Relaxed structures: Cmcm Zr3AlN(010) on Pm-3m Cu3Au(110)

2 cells of Zr3AlN(010) on 3 of Cu3Au(110), with [100] along [1-11]; the film is strained by +1.6% and −4.0% in the plane and +1.3% along its normal. The learned potential PET-MAD placed the film on the substrate, for up to three pairs of terminations. DFT then relaxed up to 6 Å on each side of the interface, with the rest of the substrate held and the rest of the film rigid, and the same atoms of each slab alone.

The interface (8 Al, 15 Au, 45 Cu, 8 N and 24 Zr atoms), relaxed in r2SCAN+rVV10:
100
Lattice="3.726 5.2693 0 -7.4519 5.2693 0 0 0 38.4" pbc="T T F"
Cu -1.863 1.419 7.443
Cu -1.863 3.848 7.444
Cu 1.863 3.848 7.444
Cu -5.59 6.688 7.443
Cu -1.864 6.688 7.443
Cu -1.863 9.117 7.444
Au 0 -0.001 8.476
Cu -3.727 2.635 8.531
Cu -0.001 2.635 8.531
Au -3.726 5.269 8.476
Au 0 5.269 8.476
Cu -3.726 7.904 8.531
Cu -5.589 3.973 9.909
Cu -1.863 3.973 9.909
Cu 1.863 3.973 9.909
Cu -5.589 6.566 9.908
Cu -1.863 6.566 9.908
Cu 1.863 6.566 9.908
Au -3.725 2.634 11.187
Au 0.001 2.634 11.187
Cu -3.727 5.269 11.165
Cu -0.001 5.269 11.165
Cu 3.725 5.269 11.165
Au -3.725 7.904 11.187
Cu -1.863 1.317 12.486
Cu -5.589 3.952 12.486
Cu -1.863 3.952 12.486
Cu 1.863 3.952 12.486
Cu -5.589 6.587 12.486
Cu -1.863 6.587 12.486
Au 0 0 13.803
Cu -3.726 2.635 13.803
Cu 0 2.635 13.803
Au -3.726 5.269 13.803
Au 0 5.269 13.803
Cu -3.726 7.904 13.803
Cu -1.879 3.864 15.024
Cu -1.901 6.589 15.017
Cu 1.9 3.922 15.065
Cu -5.55 6.606 15.114
Cu -1.874 9.22 15.071
Cu 1.894 6.556 15.251
Cu 0.031 5.208 16.297
Au 0.089 2.587 16.535
Cu -3.872 5.197 16.483
Cu -7.229 5.288 16.499
Au -0.182 7.849 16.474
Au -3.66 7.928 16.465
Cu -1.943 3.769 17.397
Cu -1.873 6.21 17.433
Cu 2.006 4.289 17.514
Cu -5.469 6.57 17.804
Cu 1.582 6.713 18.032
Cu -5.637 3.994 18.1
Au -0.205 4.853 18.817
Cu -3.384 7.119 18.902
Au -0.038 0.47 19.187
Au -3.233 4.462 19.413
Cu -0.807 7.391 19.415
Cu 1.851 3.127 19.539
Zr -0.599 2.921 20.779
Zr -5.08 6.114 20.823
Zr 1.335 5.568 20.882
Zr -3.201 8.768 20.855
Zr -1.871 5.856 21.621
Zr -3.755 3.184 21.837
N -1.865 1.886 22.279
N -5.619 4.533 22.285
N -0.02 4.5 22.255
N -3.757 7.154 22.269
Zr 1.83 3.19 22.835
Zr -0.012 0.577 22.878
Zr -1.262 3.439 23.753
Zr -4.355 5.622 23.766
Zr 0.581 6.048 23.771
Zr -2.505 8.23 23.769
Al 0.912 1.888 25.198
Al -3.746 3.202 25.241
Al 2.768 4.514 25.192
Al -1.886 5.832 25.257
Zr -1.604 1.684 26.613
Zr 0.259 4.319 26.613
Zr -5.894 4.717 26.616
Zr -4.031 7.351 26.616
Zr -2.815 4.518 27.637
Zr -0.952 7.153 27.637
N -0.957 3.202 28.102
N -4.678 5.832 28.104
N 0.906 5.837 28.102
N -2.815 8.467 28.104
Zr 0.909 1.882 28.528
Zr 2.772 4.517 28.528
Zr -2.172 2.085 29.599
Zr -5.323 4.315 29.601
Zr -0.309 4.72 29.599
Zr -3.46 6.95 29.601
Al -0.027 0.563 30.851
Al 1.836 3.198 30.851
Al -2.818 4.517 30.99
Al -0.955 7.152 30.99

The strained slab of Cmcm Zr3AlN(010) alone (8 Al, 8 N and 24 Zr atoms), relaxed in r2SCAN+rVV10:
40
Lattice="3.726 5.2693 0 -7.4519 5.2693 0 0 0 24" pbc="T T F"
Zr -0.487 2.872 6.964
Zr 1.376 5.507 6.964
Zr -5.112 6.143 6.965
Zr -3.249 8.777 6.965
Zr -3.731 3.19 7.783
Zr -1.868 5.824 7.783
N -1.845 1.856 8.318
N -5.617 4.524 8.318
N 0.018 4.491 8.317
N -3.754 7.158 8.318
Zr -0.005 0.555 8.936
Zr 1.858 3.19 8.936
Zr -1.268 3.425 9.803
Zr -4.33 5.59 9.803
Zr 0.595 6.059 9.803
Zr -2.467 8.224 9.803
Al 0.927 1.872 11.265
Al -3.731 3.19 11.317
Al 2.79 4.506 11.265
Al -1.868 5.825 11.317
Zr -1.586 1.673 12.673
Zr 0.277 4.308 12.673
Zr -5.876 4.706 12.677
Zr -4.013 7.34 12.677
Zr -2.797 4.507 13.697
Zr -0.934 7.142 13.697
N -0.938 3.191 14.162
N -4.66 5.821 14.165
N 0.924 5.825 14.162
N -2.797 8.456 14.165
Zr 0.927 1.871 14.589
Zr 2.791 4.506 14.589
Zr -2.154 2.074 15.66
Zr -5.305 4.304 15.662
Zr -0.291 4.709 15.66
Zr -3.442 6.939 15.662
Al -0.009 0.552 16.911
Al 1.854 3.187 16.911
Al -2.8 4.506 17.05
Al -0.937 7.141 17.05

The interface (8 Al, 15 Au, 45 Cu, 8 N and 24 Zr atoms), relaxed in r2SCAN+rVV10:
100
Lattice="3.726 5.2693 0 -7.4519 5.2693 0 0 0 38.4" pbc="T T F"
Au -3.725 2.634 7.42
Au 0.001 2.634 7.42
Au -3.725 7.903 7.42
Cu -3.728 5.269 7.496
Cu -0.002 5.269 7.496
Cu 3.724 5.269 7.496
Cu -1.863 1.32 8.682
Cu -1.863 3.95 8.68
Cu 1.863 3.95 8.68
Cu -5.589 6.589 8.682
Cu -1.863 6.589 8.682
Cu -1.863 9.22 8.68
Cu -0.01 2.634 10.031
Cu -3.736 7.904 10.031
Cu -0.01 7.904 10.031
Au -7.45 5.269 10.053
Au -3.724 5.269 10.053
Au 0.002 5.269 10.053
Cu -1.863 1.324 11.332
Cu -1.863 3.948 11.335
Cu 1.863 3.948 11.335
Cu -5.589 6.593 11.332
Cu -1.863 6.593 11.332
Cu -1.863 9.217 11.335
Cu 0 0 12.648
Au -3.726 2.635 12.648
Au 0 2.635 12.648
Cu -3.726 5.269 12.648
Cu 0 5.269 12.648
Au -3.726 7.904 12.648
Cu -1.863 1.317 13.965
Cu -5.589 3.952 13.965
Cu -1.863 3.952 13.965
Cu 1.863 3.952 13.965
Cu -5.589 6.587 13.965
Cu -1.863 6.587 13.965
Cu -0.002 2.617 15.233
Au -0.008 5.272 15.162
Cu -3.717 2.704 15.313
Au 3.642 5.218 15.348
Au -3.647 5.304 15.312
Cu -3.744 7.906 15.428
Cu -1.824 1.644 16.406
Cu -5.534 4.033 16.529
Cu -5.642 6.525 16.513
Cu 1.615 3.74 16.57
Cu -1.746 6.726 16.567
Cu -1.624 4.122 16.89
Cu 0.335 5.698 17.52
Cu -3.577 5.671 17.917
Cu 3.091 4.886 17.999
Au -0.097 2.053 18.221
Au -3.693 3.093 18.177
Cu -5.076 7.644 18.549
Au -2.777 8.137 18.553
Cu -5.725 5.287 19.119
Cu -1.291 6.05 19.079
Cu 0.904 4.239 19.185
Cu -1.528 3.726 19.552
Cu 1.352 6.594 19.55
Zr 3.124 4.797 20.824
Zr -3.362 5.516 20.813
Zr 1.204 2.211 20.917
Zr -1.405 8.088 20.887
Zr -0.119 5.167 21.69
Zr -1.972 2.53 21.878
N -0.11 1.156 22.307
N 1.788 3.811 22.317
N -3.843 3.888 22.295
N -2.019 6.511 22.3
Zr -5.699 5.154 22.908
Zr -3.836 7.792 22.956
Zr 0.504 2.747 23.804
Zr -2.588 4.955 23.781
Zr 2.363 5.362 23.79
Zr -0.73 7.57 23.795
Al -1.979 2.524 25.277
Al -0.116 5.159 25.285
Al -4.779 6.459 25.25
Al -2.899 9.121 25.252
Zr 0.168 1.006 26.653
Zr 2.031 3.64 26.653
Zr -4.121 4.038 26.656
Zr -2.258 6.673 26.656
Zr -1.043 3.84 27.677
Zr 0.82 6.475 27.677
N 0.816 2.524 28.142
N -2.905 5.154 28.145
N 2.679 5.158 28.142
N -1.042 7.788 28.145
Zr -4.77 6.473 28.569
Zr -2.907 9.108 28.569
Zr -0.4 1.407 29.64
Zr -3.551 3.637 29.642
Zr 1.463 4.042 29.64
Zr -1.688 6.271 29.642
Al -5.707 5.154 30.891
Al -3.844 7.789 30.891
Al -1.046 3.839 31.03
Al 0.817 6.474 31.03

The interface (8 Al, 15 Au, 45 Cu, 8 N and 24 Zr atoms), relaxed in r2SCAN+rVV10:
100
Lattice="3.726 5.2693 0 -7.4519 5.2693 0 0 0 38.4" pbc="T T F"
Au -3.725 2.634 7.66
Au 0.001 2.634 7.66
Cu -3.728 5.269 7.736
Cu -0.002 5.269 7.736
Cu 3.724 5.269 7.736
Au -3.725 7.903 7.66
Cu -1.863 1.32 8.922
Cu -1.863 3.95 8.921
Cu 1.863 3.95 8.921
Cu -5.589 6.589 8.922
Cu -1.863 6.589 8.922
Cu -1.863 9.22 8.921
Cu -0.01 2.634 10.272
Au -7.45 5.269 10.294
Au -3.724 5.269 10.294
Au 0.002 5.269 10.294
Cu -3.736 7.904 10.272
Cu -0.01 7.904 10.272
Cu -1.863 1.324 11.573
Cu -1.863 3.948 11.575
Cu 1.863 3.948 11.575
Cu -5.589 6.593 11.573
Cu -1.863 6.593 11.573
Cu -1.863 9.217 11.575
Cu 0 0 12.888
Au -3.726 2.635 12.888
Au 0 2.635 12.888
Cu -3.726 5.269 12.888
Cu 0 5.269 12.888
Au -3.726 7.904 12.888
Cu -1.863 1.317 14.206
Cu -5.589 3.952 14.206
Cu -1.863 3.952 14.206
Cu 1.863 3.952 14.206
Cu -5.589 6.587 14.206
Cu -1.863 6.587 14.206
Cu -0.002 2.633 15.516
Cu -3.743 2.672 15.518
Au -3.717 5.272 15.472
Au 0.027 5.267 15.514
Au 3.698 5.273 15.545
Cu -3.699 7.876 15.533
Cu -1.931 1.534 16.72
Cu 1.912 3.732 16.723
Cu -1.815 6.631 16.766
Cu -1.88 9.197 16.766
Cu -1.806 4.039 16.939
Cu -5.6 6.507 16.923
Cu -3.696 5.298 17.982
Cu 0.452 5.175 18.071
Cu 3.116 5.34 18.123
Au 0.021 2.597 18.201
Au -3.78 2.7 18.25
Au -3.62 7.903 18.278
Cu -5.868 4.819 19.086
Cu -1.589 5.919 19.147
Cu -1.793 3.599 19.778
Cu -5.559 7.075 19.868
Cu 0.742 6.393 20.137
Cu -4.317 9.485 20.226
Al -3.694 5.285 20.389
Al -1.773 8.017 20.351
Al -0.578 1.403 20.507
Al 0.694 3.966 20.462
Zr -1.241 5.58 22.047
Zr -3.083 2.95 22.11
Zr -6.058 5.067 22.07
Zr -4.165 7.661 22.129
Zr 1.946 5.31 22.873
Zr 0.095 2.686 23.054
N -1.786 4.013 23.535
N 0.067 6.633 23.529
N -3.619 9.266 23.549
N -5.489 6.621 23.552
Zr -3.637 5.313 24.105
Zr -1.772 7.951 24.105
Zr -2.403 2.455 25.011
Zr -0.536 5.106 25.004
Zr -6.742 5.529 25.016
Zr -4.873 8.178 25.02
Al 0.089 2.683 26.415
Al -4.571 3.999 26.439
Al 1.952 5.318 26.415
Al -2.708 6.634 26.439
Zr -2.099 4.225 27.927
Zr -5.186 6.409 27.923
Zr -0.237 6.86 27.927
Zr -3.324 9.044 27.923
Zr -0.846 1.365 28.719
Zr 1.017 4 28.719
N -2.654 2.644 29.413
N -0.791 5.279 29.413
N -6.496 5.357 29.409
N -4.633 7.992 29.409
Zr -4.577 4.001 29.897
Zr -2.714 6.635 29.897
Zr -1.284 3.657 30.789
Zr 0.58 6.292 30.789
Zr -5.997 6.983 30.785
Zr -4.134 9.618 30.785

The strained slab of Cmcm Zr3AlN(010) alone (8 Al, 8 N and 24 Zr atoms), relaxed in r2SCAN+rVV10:
40
Lattice="3.726 5.2693 0 -7.4519 5.2693 0 0 0 24" pbc="T T F"
Al -3.595 5.317 6.908
Al -1.732 7.952 6.908
Al -0.803 1.365 7.113
Al 1.06 4 7.113
Zr -2.978 2.904 8.341
Zr -6.077 5.096 8.339
Zr -1.115 5.539 8.341
Zr -4.215 7.731 8.339
Zr 0.129 2.683 9.408
Zr 1.993 5.317 9.408
N -1.74 4.005 9.809
N -5.452 6.63 9.806
N 0.123 6.64 9.809
N -3.589 9.265 9.806
Zr -3.596 5.318 10.324
Zr -1.733 7.952 10.324
Zr -2.39 2.489 11.312
Zr -0.527 5.124 11.312
Zr -6.664 5.511 11.31
Zr -4.801 8.146 11.31
Al 0.132 2.684 12.678
Al -4.527 4 12.702
Al 1.995 5.319 12.678
Al -2.664 6.634 12.702
Zr -2.056 4.226 14.19
Zr -5.143 6.41 14.185
Zr -0.193 6.86 14.19
Zr -3.28 9.045 14.185
Zr -0.802 1.366 14.982
Zr 1.061 4.001 14.982
N -2.611 2.645 15.676
N -0.748 5.28 15.676
N -6.452 5.358 15.672
N -4.589 7.993 15.672
Zr -4.533 4.002 16.16
Zr -2.67 6.636 16.16
Zr -5.953 6.984 17.047
Zr -4.09 9.619 17.047
Zr -1.24 3.658 17.052
Zr 0.623 6.293 17.052
